Relaxed point defects in ScAl3N4 (Cm)

Each is one defect in a periodic cell, named by the atoms that it adds and removes. Nearby atoms may have rearranged, and its site needn't be the most stable one. Unless it was free, the lattice is the bulk crystal's, which may come from another functional.

One N vacancy (Al36N47Sc12, net moment 1 μB), relaxed in r2SCAN:
95
Lattice="2.7031 9.6155 -4.9003 0 19.231 0 11.5639 0 -0.0116" pbc="T T T"
Sc 2.716 9.616 -4.892
Sc 2.709 16.03 -4.891
Sc 2.709 22.433 -4.891
Sc 8.506 11.103 -4.814
Sc 8.506 27.359 -4.814
N 2.746 7.999 -3.69
N 2.746 11.232 -3.69
N 8.554 12.767 -3.701
N 2.759 14.422 -3.685
N 8.533 16.016 -3.704
N 2.769 17.635 -3.68
N 8.534 19.231 -3.696
N 2.769 20.827 -3.68
N 8.533 22.446 -3.704
N 2.759 24.041 -3.685
N 8.554 25.695 -3.701
N 11.191 7.991 -3.464
N 5.302 9.616 -3.456
N 11.191 11.24 -3.464
N 5.383 12.819 -3.463
N 11.167 14.426 -3.473
N 5.385 16.024 -3.456
N 11.167 17.632 -3.488
N 5.391 19.231 -3.457
N 11.167 20.83 -3.488
N 5.385 22.438 -3.456
N 11.167 24.036 -3.473
N 5.383 25.643 -3.463
Al 10.243 6.408 -2.874
Al 4.424 8.003 -2.864
Al 10.286 9.616 -2.918
Al 4.424 11.228 -2.864
Al 10.243 12.823 -2.874
Al 4.449 14.423 -2.866
Al 10.225 16.028 -2.887
Al 10.228 19.231 -2.88
Al 10.225 22.434 -2.887
Al 4.449 24.039 -2.866
Al 4.46 17.631 -2.849
Al 4.46 20.831 -2.849
Al 7.068 9.616 -2.591
Al 7.1 6.419 -2.528
Al 12.898 8.003 -2.506
Al 12.898 11.228 -2.506
Al 7.1 12.812 -2.528
Al 12.889 14.427 -2.516
Al 7.098 16.029 -2.507
Al 12.889 17.635 -2.52
Al 7.1 19.231 -2.504
Al 12.889 20.827 -2.52
Al 7.098 22.433 -2.507
Al 12.889 24.035 -2.516
N 1.433 3.198 -1.494
N 7.211 4.822 -1.507
N 1.43 6.401 -1.481
N 7.216 8.034 -1.535
N 1.432 9.616 -1.489
N 7.216 11.197 -1.535
N 1.43 12.83 -1.481
N 7.211 14.409 -1.507
N 1.433 16.033 -1.494
N 7.181 17.628 -1.476
N 1.435 19.231 -1.487
N 7.181 20.834 -1.476
N 9.752 9.616 -1.069
N 9.739 3.204 -1.03
N 3.97 4.802 -1.006
N 9.751 6.412 -1.022
N 3.963 8.008 -1.004
N 3.963 11.223 -1.004
N 9.751 12.819 -1.022
N 3.97 14.429 -1.006
N 9.739 16.027 -1.03
N 3.995 17.634 -0.991
N 9.749 19.231 -1.02
N 3.995 20.828 -0.991
Al 8.825 1.599 -0.504
Al 3.063 3.192 -0.494
Al 8.835 4.811 -0.509
Al 3.057 6.402 -0.482
Al 8.836 8.02 -0.528
Al 3.056 9.616 -0.484
Al 8.836 11.212 -0.528
Al 3.057 12.829 -0.482
Al 8.835 14.42 -0.509
Al 3.063 16.039 -0.494
Al 8.825 17.632 -0.504
Al 3.072 19.231 -0.467
Sc 11.56 3.209 -0.021
Sc 5.79 4.775 -0.008
Sc 5.793 8.011 -0.018
Sc 0.002 9.616 -0.002
Sc 5.793 11.22 -0.018
Sc 5.79 14.456 -0.008
Sc 11.56 16.022 -0.021

One interstitial He atom (Al24HeN32Sc8), relaxed in r2SCAN with the lattice free:
65
Lattice="2.7085 -6.4197 -4.9059 -2.7085 -6.4197 4.9059 -0.7463 0 -19.6084" pbc="T T T"
N 0.713 -6.412 -21.115
Sc -0.723 -9.619 -19.627
Sc -0.714 -6.426 -19.599
Sc -0.714 -3.184 -19.599
N -0.646 -11.224 -18.42
N -0.664 -8.028 -18.396
N -0.666 -4.805 -18.389
N -0.664 -1.582 -18.396
N 1.958 -6.41 -18.183
Al 1.027 -8.019 -17.582
Al 1.024 -4.805 -17.579
N -1.995 -9.617 -16.209
N -2.001 -6.412 -16.207
N -2.001 -3.198 -16.207
N 0.541 -8.013 -15.724
N 0.541 -4.805 -15.72
Al -0.376 -9.617 -15.213
Al -0.374 -6.41 -15.208
Al -0.374 -3.2 -15.208
Sc -3.431 -6.411 -14.721
N -0.751 -9.619 -13.277
N -0.741 -6.41 -13.273
N -0.741 -3.199 -13.273
Al -1.681 -8.01 -12.676
Al -1.673 -4.805 -12.683
Al 0.969 -9.62 -12.326
Al 0.974 -6.412 -12.322
N 1.071 -8.019 -11.309
N 1.069 -4.805 -11.307
N -2.167 -8.016 -10.818
N -2.173 -4.805 -10.826
Al -3.085 -6.412 -10.307
Sc -0.347 -11.224 -9.811
Sc -0.351 -8.014 -9.813
Sc -0.357 -4.805 -9.813
Sc -0.351 -1.596 -9.813
N -0.299 -9.618 -8.598
N -0.299 -6.409 -8.599
N -0.299 -3.201 -8.599
Al 1.392 -6.409 -7.78
Al -1.735 -9.617 -7.416
Al -1.739 -6.409 -7.421
N -1.638 -8.01 -6.403
N -1.637 -4.805 -6.406
N 0.897 -9.605 -5.914
N 0.907 -6.408 -5.922
N 0.907 -3.202 -5.922
Al -0.023 -11.224 -5.398
Al -0.011 -8.011 -5.405
Al -0.01 -4.805 -5.407
Al -0.011 -1.599 -5.405
N -3.007 -6.411 -3.692
N -0.377 -11.224 -3.464
N -0.376 -8.017 -3.468
N -0.37 -4.805 -3.477
N -0.376 -1.592 -3.468
Al -1.317 -9.62 -2.874
Al -1.32 -6.422 -2.88
Al -1.32 -3.187 -2.88
Al 1.349 -8.011 -2.518
Al 1.386 -4.805 -2.542
He -0.258 -4.805 -1.175
N -1.812 -6.424 -1.008
Al -1.36 -8.018 2.388
Al -1.361 -4.805 2.389

One interstitial Li atom (Al24LiN32Sc8), relaxed in r2SCAN with the lattice free:
65
Lattice="2.7032 -6.4144 -4.92 -2.7032 -6.4144 4.92 -17.0088 0 9.8305" pbc="T T T"
Al 1.261 -8.056 -2.517
Al 1.261 -4.775 -2.517
N -1.84 -6.416 -1.036
Al -2.756 -8.019 -0.52
Al -2.756 -4.812 -0.52
Sc -0.022 -9.703 -0.003
Sc -0.021 -6.416 -0.013
Sc -0.022 -3.128 -0.003
N -5.788 -6.416 1.195
N -3.122 -11.223 1.435
N -3.131 -8.017 1.417
N -3.131 -4.814 1.417
N -3.122 -1.608 1.435
Al -4.069 -9.616 2.03
Al -4.086 -6.416 1.993
Al -4.069 -3.216 2.03
Al -1.401 -8.028 2.377
Al -7.186 -6.416 2.426
Al -1.401 -4.803 2.377
N -7.094 -11.224 3.394
N -7.096 -8.025 3.422
N -7.096 -4.806 3.422
N -7.094 -1.607 3.394
N -4.597 -6.416 3.845
N -4.554 -9.625 3.889
N -10.354 -8.032 3.893
N -10.354 -4.799 3.893
N -4.554 -3.206 3.889
Al -5.467 -8.027 4.405
Al -11.269 -6.416 4.401
Al -5.467 -4.804 4.405
Sc -2.755 -6.416 4.743
Sc -8.508 -11.226 4.9
Sc -8.53 -8.022 4.904
Sc -8.53 -4.809 4.904
Sc -8.508 -1.605 4.9
N -8.457 -9.626 6.123
N -8.458 -6.416 6.12
N -8.457 -3.205 6.123
N -14.236 -7.956 6.192
N -14.236 -4.876 6.192
N -11.601 -9.659 6.341
N -11.601 -3.172 6.341
N -11.618 -6.416 6.358
Al -12.484 -8.087 6.932
Al -6.773 -6.416 6.943
Al -12.484 -4.744 6.932
Al -12.594 -11.224 6.954
Al -12.594 -1.607 6.954
Li -14.016 -6.416 7.244
Al -9.883 -9.635 7.31
Al -9.894 -6.416 7.304
Al -9.883 -3.196 7.31
N -15.593 -9.626 8.328
N -15.555 -6.416 8.346
N -15.593 -3.205 8.328
N -13.04 -7.986 8.808
N -13.04 -4.845 8.808
Al -13.966 -9.602 9.312
Al -13.966 -3.229 9.312
Al -13.945 -6.416 9.492
N -16.967 -8.045 11.017
N -16.967 -4.787 11.017
N -14.338 -6.416 11.342
N -18.265 -6.416 13.195

One interstitial Ag atom (AgAl24N32Sc8, net moment 1 μB), relaxed in r2SCAN with the lattice free:
65
Lattice="2.7134 -6.43 -4.9048 -2.7134 -6.43 4.9048 -0.9629 0 -19.7226" pbc="T T T"
N 0.431 -6.431 -21.19
N -1.024 -11.17 -18.512
N -0.876 -8.031 -18.519
N -0.876 -4.831 -18.519
N -1.024 -1.692 -18.512
N 1.82 -6.431 -18.225
Al 0.836 -8.031 -17.671
Al 0.836 -4.831 -17.671
N -2.283 -6.431 -16.44
N -2.217 -9.61 -16.268
N -2.217 -3.252 -16.268
N 0.351 -8.018 -15.807
N 0.351 -4.844 -15.807
Al -0.668 -6.431 -15.431
Al -0.588 -9.613 -15.263
Al -0.588 -3.249 -15.263
Sc -3.561 -6.431 -14.756
N -1.557 -6.431 -13.792
N -0.916 -9.636 -13.302
N -0.916 -3.226 -13.302
Al -2.065 -8.128 -12.816
Al -2.065 -4.734 -12.816
Ag -0.416 -6.431 -12.085
Al 1.854 -6.431 -11.87
N 1.152 -8.127 -11.246
N 1.152 -4.735 -11.246
N -2.431 -8.07 -10.89
N -2.431 -4.792 -10.89
Al -3.317 -6.431 -10.378
Sc -0.525 -11.264 -9.859
Sc -0.502 -7.995 -9.889
Sc -0.502 -4.867 -9.889
Sc -0.525 -1.598 -9.859
N -0.404 -9.647 -8.649
N -0.367 -6.431 -8.58
N -0.404 -3.215 -8.649
Al 1.339 -6.431 -7.749
Al -1.841 -9.633 -7.443
Al -1.849 -6.431 -7.436
Al -1.841 -3.229 -7.443
N -1.736 -8.036 -6.396
N -1.736 -4.826 -6.396
N 0.877 -9.606 -5.932
N 0.885 -6.431 -5.891
N 0.877 -3.256 -5.932
Al -0.057 -8.013 -5.415
Al -0.057 -4.849 -5.415
Al -0.032 -11.103 -5.274
Al -0.032 -1.759 -5.274
N -2.901 -6.431 -3.74
N -0.389 -8.076 -3.451
N -0.389 -4.786 -3.451
N -0.414 -11.223 -3.423
N -0.414 -1.639 -3.423
Al -1.191 -6.431 -2.979
Al -1.426 -9.641 -2.898
Al -1.426 -3.221 -2.898
Al 1.301 -8.08 -2.473
Al 1.301 -4.782 -2.473
N -1.951 -6.431 -1.05
Sc -0.025 -9.634 -0.036
Sc -0.067 -6.431 -0.004
Sc -0.025 -3.229 -0.036
Al -1.387 -8.052 2.386
Al -1.387 -4.81 2.386

One interstitial Mg atom (Al24MgN32Sc8), relaxed in r2SCAN with the lattice free:
65
Lattice="2.7191 -6.4095 -4.8976 -2.719 -6.4095 4.8976 -0.9403 0 -19.6807" pbc="T T T"
N 0.412 -6.411 -21.1
N 0.412 -3.214 -21.1
Sc -0.88 -9.608 -19.682
N -1.124 -11.222 -18.478
N -0.944 -7.988 -18.484
N -0.944 -1.637 -18.484
N -0.597 -4.813 -18.281
N 1.888 -6.468 -18.151
Al 0.782 -8.049 -17.686
Al 1.017 -4.813 -17.533
N -2.238 -6.393 -16.362
N -2.238 -3.233 -16.362
N 0.301 -8.039 -15.806
N 0.473 -4.813 -15.569
Al -0.65 -6.438 -15.356
Al -0.65 -3.188 -15.356
Al -0.638 -9.622 -15.224
Sc -3.599 -6.427 -14.784
N -1.243 -6.326 -13.498
N -1.243 -3.299 -13.498
Mg 0.234 -4.813 -13.357
N -0.831 -9.567 -13.254
Al -1.937 -7.985 -12.788
Al -2.214 -4.813 -12.74
Al 1.631 -6.5 -11.819
N 0.985 -4.813 -11.348
N 1.022 -8.124 -11.186
N -2.418 -7.996 -10.908
N -2.42 -4.813 -10.847
Al -3.357 -6.412 -10.326
Sc -0.247 -11.222 -9.897
Sc -0.59 -8.051 -9.889
Sc -0.501 -4.813 -9.889
Sc -0.59 -1.574 -9.889
N -0.381 -6.457 -8.674
N -0.381 -3.168 -8.674
N -0.404 -12.792 -8.627
N -0.404 -9.652 -8.627
Al 1.304 -6.423 -7.787
Al -1.818 -6.445 -7.476
Al -1.818 -3.18 -7.476
Al -1.088 -9.535 -6.921
N -1.62 -4.813 -6.508
N -1.697 -7.911 -6.289
N 0.623 -9.494 -6.05
N 0.912 -6.393 -5.916
N 0.912 -3.232 -5.916
Al 0.017 -4.813 -5.448
Al -0.044 -7.859 -5.298
Al -0.044 -1.767 -5.298
Al 0.243 -11.222 -5.159
N -0.497 -4.813 -3.495
N -0.545 -11.222 -3.416
N -0.41 -8.001 -3.431
N -0.41 -1.624 -3.431
Al -1.415 -9.611 -2.89
Al -1.359 -6.442 -2.934
Al -1.359 -3.183 -2.934
Al 1.309 -7.996 -2.487
Al 1.199 -4.813 -2.458
N -2.096 -6.541 -1.152
Sc -0.142 -6.287 0.066
Sc -0.142 -3.338 0.066
Al -1.366 -4.813 2.271
Al -1.41 -8.038 2.41

One interstitial C atom (Al24CN32Sc8, net moment 2 μB), relaxed in r2SCAN with the lattice free:
65
Lattice="2.6786 -6.4567 -4.9564 -2.7175 -6.4328 4.9037 -17.0183 -0.0113 9.8274" pbc="T T T"
Al 1.273 -8.067 -2.617
Al 1.243 -4.883 -2.546
N -1.855 -6.486 -1.068
Al -2.762 -8.102 -0.552
Al -2.76 -4.894 -0.52
Sc -0.042 -6.5 -0.06
Sc -0.053 -3.254 -0.058
N -5.779 -6.465 1.141
N -3.167 -11.297 1.394
N -3.114 -8.07 1.401
N -3.134 -4.871 1.389
N -3.118 -1.599 1.437
Al -4.063 -9.674 1.968
Al -4.086 -6.466 1.971
Al -4.036 -3.238 2.03
Al -1.419 -4.881 2.298
Al -1.399 -8.074 2.36
Al -7.175 -6.437 2.383
Al -6.952 -9.607 2.569
N -7.082 -11.315 3.39
N -7.077 -4.825 3.406
N -7.087 -1.638 3.411
N -7.013 -7.963 3.491
N -4.611 -9.672 3.839
N -4.536 -6.429 3.842
N -10.321 -4.91 3.756
N -10.416 -8.047 3.925
N -4.48 -3.227 3.905
Al -5.434 -8.004 4.441
Al -11.303 -6.447 4.389
Al -5.432 -4.818 4.401
Sc -8.563 -11.274 4.832
Sc -2.742 -6.476 4.832
Sc -8.54 -8.057 4.877
Sc -8.544 -4.823 4.878
Sc -8.56 -1.627 4.88
C -11.922 -3.545 5.909
N -14.288 -8.112 6.029
N -8.455 -9.678 6.087
N -8.493 -6.44 6.095
N -14.398 -4.965 6.069
N -8.431 -3.214 6.117
N -11.631 -9.706 6.285
N -11.65 -6.524 6.335
Al -12.573 -11.309 6.819
Al -12.586 -8.119 6.853
Al -6.8 -6.443 6.922
Al -12.749 -5.075 6.921
N -11.373 -2.849 6.894
Al -12.62 -1.448 7.06
Al -9.905 -9.671 7.27
Al -9.915 -6.452 7.299
N -15.674 -9.726 8.102
N -15.622 -6.512 8.298
N -15.617 -3.269 8.297
N -13.082 -8.106 8.709
N -13.09 -4.891 8.777
Al -14.009 -9.749 8.959
Al -13.999 -6.505 9.305
Al -13.982 -3.246 9.298
Sc -16.911 -9.73 9.812
N -16.947 -8.088 11.036
N -16.963 -4.886 10.961
N -14.302 -6.424 11.249
N -18.302 -6.456 13.199
